Relaxed crystal structures

Th3Co2Si3 (Cmcm), relaxed in r2SCAN:
{"group": "Cmcm", "cell": {"a": 4.015, "b": 10.818, "c": 15.025}, "sites": [["Th", "4c", 0, 0.0707, 0.25], ["Th", "8f", 0, 0.3529, 0.0919], ["Co", "8f", 0, 0.3609, 0.623], ["Si", "4c", 0, 0.7808, 0.25], ["Si", "8f", 0, 0.0791, 0.0548]]}
